Relaxed structures from a DFT study of an O vacancy near the interface of amorphous Al2O3 on amorphous InGaZnO4

They can include metastable forms and reference structures, such as a clean host or a free molecule. Learned potentials proposed many of the starting structures, and made any amorphous part.

A periodic cell (Al104Ga40In40O315Zn40), relaxed in HSE06:
539
Lattice="11 11 0 -11 11 0 0 0 25.6374" pbc="T T T"
O -3.42 9.467 0.213
O 7.585 9.475 0.241
O 0.278 9.893 0.195
O 0.264 20.905 0.23
Ga -2.712 3.754 0.308
Ga -2.716 14.769 0.278
In 2.571 3.953 0.497
In 2.577 14.947 0.476
O -5.309 7.197 0.631
O 5.689 7.178 0.624
Zn -4.09 11.233 0.638
Zn 6.91 11.24 0.646
Zn -7.46 11.55 0.661
Zn 3.551 11.548 0.671
In -1.582 9.075 1.027
O -2.03 5.322 1.088
In -7.429 7.516 1.052
In 3.576 7.508 1.077
O 1.396 7.707 1.109
Ga -5.316 16.295 1.07
O -2.048 16.343 1.056
Ga 5.68 16.311 1.058
In -0.06 17.128 1.141
O 1.383 18.705 1.105
In -1.584 20.074 1.056
In -0.056 6.13 1.152
O -5.15 14.229 1.171
O 5.836 14.214 1.16
O 3.833 5.385 1.304
O 3.829 16.395 1.268
O -1.932 2.678 1.611
Zn -0.023 2.881 1.617
O -7.662 9.812 1.575
O 3.341 9.8 1.569
O -7.945 13.21 1.634
O 3.054 13.213 1.632
O -1.925 13.703 1.593
Zn -0.017 13.879 1.589
O 0.384 0.953 1.726
O 0.38 11.946 1.698
Zn -9.537 9.634 1.818
Zn 1.46 9.652 1.8
O 0.911 4.468 2.185
O 0.904 15.467 2.18
O -5.182 11.286 2.317
O 5.804 11.286 2.312
O -1.335 7.534 2.507
O -2.189 10.557 2.468
O 8.813 10.554 2.499
O -1.344 18.525 2.519
Ga -5.18 13.107 2.562
Ga 5.814 13.105 2.562
O -4.63 5.562 2.849
Zn -2.563 5.8 2.94
O -4.624 16.573 2.857
Zn -2.568 16.793 2.919
O -6.713 7.7 3.06
O 4.297 7.702 3.076
Ga -0.627 11.286 3.07
Ga 10.377 11.284 3.094
Ga -8.151 13.018 3.433
Ga 2.85 13.021 3.43
Zn -2.148 2.851 3.521
O 0.418 9.722 3.477
In -6.729 9.876 3.454
In 4.275 9.878 3.451
Zn -2.141 13.861 3.502
O 0.415 20.713 3.488
O 1.075 6.714 3.7
O 1.069 17.709 3.701
O -3.826 13.05 3.808
O 7.164 13.041 3.815
Ga -0.244 7.975 3.936
O -6.393 13.662 3.873
O 4.606 13.66 3.877
Ga -0.252 18.964 3.95
Ga 1.356 4.87 3.965
Zn -6.005 15.674 3.973
Zn 4.999 15.668 3.978
Ga 1.351 15.866 3.958
In -3.62 10.905 4.112
In 7.387 10.903 4.137
O -8.093 11.344 4.124
O 2.905 11.342 4.11
O -1.699 4.542 4.264
Zn 2.89 7.114 4.276
In -4.993 7.325 4.272
In 6.014 7.331 4.295
O -1.706 15.555 4.253
Zn 2.885 18.11 4.259
O 1.649 3.004 4.367
O -4.972 9.382 4.394
O 6.027 9.389 4.401
O 1.65 14.002 4.367
O -0.88 1.451 4.49
O -0.878 12.453 4.467
O 3.214 5.178 4.566
O 3.214 16.175 4.558
O -3.111 6.894 4.986
Zn -9.386 10.172 5.031
Zn 1.614 10.18 5.027
O -3.112 17.911 5.022
O -8.025 8.823 5.12
O 2.973 8.83 5.13
O -2.257 10.071 5.486
O 8.748 10.073 5.519
Ga -5.301 13.404 5.502
Ga 5.701 13.397 5.505
O -4.833 15.206 5.522
O 6.172 15.199 5.526
Zn 0.128 2.96 5.674
O -0.381 8.112 5.729
Zn 0.131 13.959 5.672
O -0.374 19.11 5.742
O 0.856 4.914 5.884
O -4.435 11.872 5.926
O 6.571 11.871 5.942
O 0.857 15.91 5.879
In -2.76 16.011 5.948
In -2.761 5.004 5.952
O -5.94 6.839 6.115
O 5.047 6.844 6.126
In 2.788 4.037 6.374
In 2.787 15.034 6.368
In -2.357 8.227 6.545
In -1.232 11.54 6.466
In 9.774 11.54 6.499
O -6.864 13.324 6.584
O 4.135 13.32 6.584
In -2.344 19.232 6.582
Zn 0.274 6.549 6.713
O -10.173 10.738 6.724
O 0.819 10.739 6.72
Zn 0.28 17.54 6.718
In -7.13 8.295 6.926
In 3.866 8.306 6.938
O -1.267 2.601 7.041
O -1.27 13.596 7.023
Zn -8.26 11.942 7.111
Zn 2.736 11.944 7.127
O 1.492 2.539 7.19
O 1.49 13.538 7.19
O -6.847 10.393 7.287
O 4.148 10.402 7.305
Zn -5.368 5.4 7.383
O -1.617 6.315 7.358
Zn -5.372 16.401 7.383
O -1.606 17.306 7.369
O 1.723 7.706 7.615
O 1.734 18.699 7.609
In -4.63 10.818 7.656
In 6.374 10.823 7.678
O -3.568 4.437 7.786
O -3.939 8.815 7.796
O 7.057 8.818 7.816
O -3.573 15.436 7.778
Ga 0.821 9.322 7.926
Ga 0.821 20.31 7.919
O 3.987 4.497 8.004
O 3.989 15.498 7.993
O -2.561 11.422 8.131
O 8.443 11.424 8.162
In -2.914 13.555 8.488
In 8.091 13.562 8.515
Ga -6.585 13.721 8.559
Ga 4.418 13.725 8.553
O -0.863 9.073 8.664
O -4.917 12.89 8.653
O 6.086 12.893 8.652
O -0.864 20.06 8.652
In 0.245 3.022 8.816
In 0.248 14.021 8.82
Zn -2.44 5.519 9.009
O -6.798 8.33 9.019
O 4.194 8.335 9.031
Zn -2.446 16.511 9.008
O -7.66 12.167 9.111
O 3.335 12.18 9.129
Ga -7.109 10.225 9.179
Ga 3.885 10.231 9.197
O -5.083 6.118 9.276
O 5.914 6.115 9.277
O -9.019 9.773 9.348
O 1.975 9.782 9.357
O -0.028 1.096 9.554
O -1.557 3.8 9.636
Zn 2.251 7.598 9.581
In -4.7 8.144 9.636
In 6.291 8.141 9.648
O -0.029 12.102 9.569
O -1.572 14.781 9.619
Zn 2.263 18.61 9.575
O -5.293 10.379 9.771
O 5.699 10.389 9.79
O 1.662 3.903 10.023
In -1.625 10.911 9.957
In 9.372 10.932 10.002
O 1.683 14.909 10.001
Zn -9.323 11.516 10.144
O -2.672 7.064 10.224
Ga -1.012 7.912 10.158
Zn 1.669 11.514 10.174
O -2.668 18.052 10.226
Ga -1.013 18.908 10.15
Ga 4.697 5.298 10.37
O 0.485 6.928 10.402
O -6.49 14.44 10.374
O 4.529 14.445 10.365
Ga 4.708 16.302 10.377
O 0.496 17.94 10.399
Zn -4.858 12.225 10.551
Zn 6.139 12.248 10.555
O -2.906 12.474 10.585
O 8.092 12.51 10.594
O 3.218 6.435 10.769
O 3.224 17.441 10.768
Ga 2.863 3.031 11.196
Ga 2.878 14.028 11.173
O -1.252 9.381 11.317
O -1.254 20.371 11.316
In 1.185 5.328 11.614
In 1.233 16.353 11.593
In -1.805 2.849 11.745
O -8.816 12.42 11.722
O 2.18 12.44 11.739
In -1.823 13.832 11.712
O -7.615 9.363 11.87
O 3.377 9.374 11.867
O -5.553 5.941 12.033
O 5.443 5.936 12.029
Zn -3.455 6.275 11.975
Ga -6.768 7.527 11.994
Ga 4.219 7.524 11.989
O -5.103 8.495 11.962
O 5.888 8.488 11.953
Zn -3.459 17.265 11.97
O -5.724 12.214 12.246
O 5.256 12.22 12.239
O -0.073 14.731 12.174
O -0.055 3.694 12.272
O -2.887 4.52 12.402
Zn -6.008 10.334 12.437
Zn 4.996 10.334 12.415
O -2.876 15.512 12.404
O 2.841 4.271 12.52
O 2.859 15.272 12.495
O -0.87 1.084 12.792
O -0.844 12.151 12.833
Ga 0.952 1.264 13.069
Ga -1.206 8.932 13.111
Ga 0.978 12.31 13.115
Ga -1.207 19.926 13.115
O -2.701 7.752 13.215
O -2.708 18.75 13.211
Ga -8.717 9.103 13.349
Zn 4.359 4.901 13.441
O 0.548 8.29 13.442
Ga 2.287 9.129 13.356
Zn 4.354 15.907 13.45
O 0.543 19.258 13.436
O 3.269 7.363 13.526
O 3.272 18.347 13.527
O 0.589 5.62 13.652
Ga -5.051 13.039 13.706
Ga 5.939 13.039 13.696
O 0.629 16.589 13.671
Ga -4.308 8.438 13.773
Ga 6.683 8.431 13.766
O -3.2 13.196 13.814
O 7.789 13.183 13.782
O -9.47 10.741 13.929
O 1.543 10.777 13.948
Al -0.001 14.996 13.923
O -5.121 14.841 14.023
O 5.875 14.841 14.026
Al 0.067 3.998 14.062
Al -3.243 4.058 14.065
O -4.747 10.186 14.088
O 6.242 10.181 14.077
Al -3.237 15.064 14.072
O 1.02 2.534 14.341
O 1.028 13.642 14.354
O -1.518 9.933 14.595
O 9.492 9.926 14.605
Al 0.654 6.985 14.663
Al 0.657 17.966 14.671
O -1.554 3.815 14.846
In -1.693 12.058 14.808
In 9.305 12.058 14.789
O -1.523 14.881 14.85
O -3.522 5.578 15.046
O -3.532 16.578 15.048
O -7.888 9.226 15.119
O 3.103 9.231 15.127
O -5.249 7.608 15.23
O 5.744 7.606 15.226
Al -7.344 7.507 15.342
Al 3.649 7.505 15.337
O 4.134 5.695 15.357
O -5.67 12.449 15.387
O 5.315 12.45 15.376
O 4.143 16.701 15.365
O -0.794 7.24 15.616
O -0.795 18.221 15.615
Al -9.052 10.43 15.671
Al 1.953 10.445 15.69
Al -4.803 10.93 15.688
Al 6.179 10.929 15.676
Al -5.156 5.689 15.836
O 1.981 6.769 15.756
Al -5.166 16.68 15.838
O 1.986 17.767 15.764
O 3.084 3.399 15.851
O 3.075 14.414 15.869
Al 1.415 2.522 16.091
O 0.676 4.264 16.103
Al 2.46 5.044 16.095
Al -2.356 6.491 16.066
Al -1.172 8.976 16.058
Al 1.39 13.545 16.122
Al 2.486 16.061 16.14
Al -2.357 17.476 16.07
Al -1.163 19.958 16.063
O -3.164 11.298 16.242
O 7.82 11.314 16.216
O -8.755 11.993 16.321
O 2.236 12.019 16.322
O -2.807 8.245 16.372
O 8.196 8.236 16.373
O 0.455 9.678 16.387
O -0.473 12.887 16.408
Al -6.396 13.753 16.43
Al 4.602 13.763 16.421
O 0.702 15.274 16.392
O 0.471 20.649 16.386
O -0.467 1.87 16.455
Al -1.168 3.572 16.663
Al -1.156 14.577 16.689
O 5.528 9.749 16.799
O -5.459 9.754 16.809
O -5.247 15.093 16.788
O 5.76 15.098 16.781
Al -4.483 8.218 16.943
Al 6.513 8.214 16.929
O -2.063 5.14 17.202
O -2.92 13.795 17.237
O 8.086 13.804 17.244
O -2.079 16.131 17.214
O -7.023 7.676 17.303
O 3.956 7.665 17.296
O -4.334 6.39 17.369
O -4.348 17.389 17.366
Al -3.706 4.316 17.626
Al -3.71 15.302 17.634
O -8.271 10.156 17.704
O 2.719 10.169 17.688
Al 4.182 9.31 17.845
Al -3.083 12.147 17.79
Al 7.904 12.148 17.77
O 2.522 5.207 17.863
Al -6.799 9.321 17.858
O -6.705 12.92 17.939
O 4.302 12.931 17.93
O 2.591 16.233 17.902
O 1.539 2.573 18.067
Al 0.968 9.583 18.095
O 1.526 13.541 18.12
Al 0.986 20.571 18.098
Al -8.368 12.045 18.155
Al 2.636 12.058 18.156
Al 2.72 6.875 18.324
Al 2.76 17.896 18.359
O -0.676 3.509 18.497
O -0.714 14.483 18.543
Al 1.122 15.328 18.51
Al -0.113 1.785 18.64
Al 1.152 4.3 18.635
O 1.368 7.95 18.56
O -0.814 9.087 18.578
O 6.491 11.534 18.643
O 1.379 18.939 18.583
O -0.809 20.083 18.571
O -4.256 8.495 18.724
O 6.731 8.493 18.709
O -4.502 11.544 18.665
O 9.328 11.803 18.746
O -10.133 11.2 18.833
O -1.657 11.81 18.771
Al -0.098 12.795 18.75
O 0.123 5.743 18.902
O 0.87 11.181 18.885
O 0.09 16.747 18.874
Al -3.804 17.78 19.14
Al -1.539 5.046 19.209
Al -3.789 6.782 19.152
Al -1.551 16.036 19.238
O -3.535 4.74 19.332
O -2.052 6.828 19.335
Al -0.3 7.435 19.287
O -3.546 15.731 19.343
O -2.073 17.826 19.347
Al -0.315 18.427 19.282
Al -5.89 12.503 19.483
Al 5.13 12.515 19.465
O 4.543 9.346 19.632
O -6.438 9.354 19.639
Al -1.502 10.299 19.673
Al 9.479 10.296 19.653
Al -4.609 9.972 19.804
Al 6.381 9.961 19.783
O 3.436 6.74 19.936
O -7.661 11.871 19.895
O 3.346 11.892 19.883
O 3.483 17.765 19.967
O 1.882 4.232 20.342
O 5.927 6.385 20.327
O 1.849 15.269 20.306
O 0.442 1.911 20.444
O -5.035 6.39 20.362
O -2.994 10.181 20.518
O 7.99 10.169 20.501
O 0.453 12.883 20.518
O -5.06 13.821 20.469
O 5.992 13.8 20.456
Al 4.833 7.76 20.723
Al -10.038 11.197 20.719
Al -6.136 7.77 20.753
O -8.952 9.754 20.845
Al 0.993 11.16 20.762
Al -4.855 15.635 20.792
Al 6.154 15.622 20.789
O -1.238 4.703 20.939
O 2.119 9.73 20.899
Al 3.782 10.502 20.937
O -5.424 11.36 20.892
O 5.569 11.354 20.869
O 0.126 7.467 21.01
Al -7.257 10.446 20.956
O -1.252 15.71 20.971
Al 2.94 16.474 21.03
O 0.099 18.464 21.007
Al 2.933 5.48 21.054
O -0.542 10.338 21.106
O -0.568 21.372 21.086
O 6.192 8.783 21.437
Al 1.285 2.997 21.471
O -4.783 8.791 21.46
Al 1.319 14.031 21.452
O 4.365 15.568 21.623
O 4.364 4.626 21.701
Al 0.044 5.774 21.804
Al 1.697 8.134 21.804
Al -4.418 12.678 21.817
Al 6.593 12.656 21.823
Al 0.065 16.77 21.814
Al 1.655 19.17 21.765
O -7.373 8.297 22
O 3.65 8.094 22.059
Al -3.399 9.629 22.144
Al 7.583 9.61 22.125
O 1.843 17.302 22.142
O 1.806 6.24 22.169
O -2.777 13.384 22.249
O -3.816 4.85 22.306
O 8.26 13.336 22.254
O -3.876 15.91 22.324
Al -2.131 4.194 22.391
Al -2.187 15.268 22.42
O -10.014 11.466 22.531
O 2.694 13.436 22.48
O -8.326 13.454 22.497
O 0.409 3.956 22.633
O 1.009 11.412 22.572
O 0.495 15.015 22.632
O 3.875 10.921 22.746
O -7.142 10.944 22.756
Al -0.385 10.209 22.891
Al -6.877 14.356 22.915
Al 4.137 14.361 22.899
Al -0.404 21.234 22.869
O -1.938 9.068 23.001
O 9.045 9.068 22.985
O -4 11.117 23.013
O 6.97 11.088 22.997
O -1.223 5.929 23.083
O -5.421 13.381 23.128
O 5.61 13.408 23.12
O -1.218 16.937 23.093
O 0.778 8.814 23.283
Al 2.479 11.842 23.305
Al -8.547 11.851 23.3
O 0.758 19.857 23.269
O -5.962 6.475 23.578
Al -6.851 7.939 23.624
Al -4.425 5.764 23.705
Al 4.269 7.707 23.656
Al 5.34 10.785 23.73
Al -5.651 10.86 23.722
Al -4.621 16.86 23.69
Al -1.718 7.45 23.762
Al -2.31 12.735 23.846
Al -1.745 18.452 23.762
Al 8.702 12.729 23.872
O -1.699 3.542 24.208
O -3.417 7.162 24.189
O 5.369 9.088 24.248
O -5.634 9.151 24.241
O -1.022 11.533 24.17
O 9.984 11.525 24.18
O -1.689 14.556 24.183
O -3.444 18.162 24.189
Al 0.089 3.92 24.326
Al 0.1 14.932 24.307
O 2.879 7.912 24.739
O -6.957 14.493 24.677
O 4.051 14.468 24.667
O 2.829 19.058 24.754
Al 1.078 8.344 24.997
O -8.868 11.534 24.959
O 2.154 11.537 24.965
Al 5.704 13.634 25.005
Al -5.289 13.675 25.011
Al 1.036 19.391 24.999
O -4.316 4.621 25.101
O -4.378 15.636 25.067
O 0.988 5.119 25.221
O -0.727 7.64 25.224
Al -4.446 8.225 25.18
Al 6.577 8.228 25.213
O -5.806 11.827 25.219
O 5.189 11.796 25.2
O -3.504 12.985 25.16
O 7.494 12.953 25.172
O 0.991 16.125 25.221
O -0.744 18.663 25.22
O 0.558 2.56 25.334
O 0.571 13.563 25.307
Al 0.426 0.735 25.493
Al 0.434 11.734 25.466
